Relaxed surfaces of LaAlB2O6 (R-3)

Miller indices refer to the conventional cell with roughly a = 4.8 Å, c = 16.1 Å. A slab's termination, or an adsorbate's site, needn't be the most stable one. Unless it was free, the lattice is the bulk crystal's, which may come from another functional.

A (10-14) slab (4 Al, 8 B, 4 La and 24 O atoms), relaxed in r2SCAN:
40
Lattice="4.8037 0 0 0 7.6558 0 0 0 26.3118" pbc="T T F"
O 4.555 7.104 8.154
O 1.099 3.587 8.302
B 0.098 0.659 8.658
O 1.463 0.968 8.744
O 3.552 4.02 8.8
La 2.326 6.241 8.834
Al 2.421 2.548 9.045
B 0.106 4.163 9.029
O 3.976 1.491 9.294
O 0.515 5.057 10.009
O 2.038 2.674 10.847
O 3.272 6.49 11.078
O 1.03 7.085 11.616
La 4.656 1.621 11.695
B 2.401 3.734 11.667
Al 0.001 5.476 11.731
O 3.74 3.914 11.893
B 2.376 7.175 11.87
O 1.49 4.452 12.385
O 2.854 0.42 12.782
O 4.352 5.849 13.529
O 0.912 1.817 13.927
O 3.466 2.355 14.419
B 0.026 6.75 14.441
Al 2.401 0.793 14.581
B 0.001 2.535 14.645
La 2.549 4.648 14.617
O 1.372 6.84 14.696
O 3.933 7.435 15.234
O 0.364 3.596 15.465
O 1.887 1.212 16.303
O 3.23 4.778 17.018
B 2.296 2.106 17.283
Al 4.785 3.721 17.267
La 0.076 0.028 17.478
O 3.654 2.249 17.512
O 0.939 5.301 17.568
B 2.304 5.611 17.654
O 1.303 2.682 18.009
O 2.65 6.821 18.158
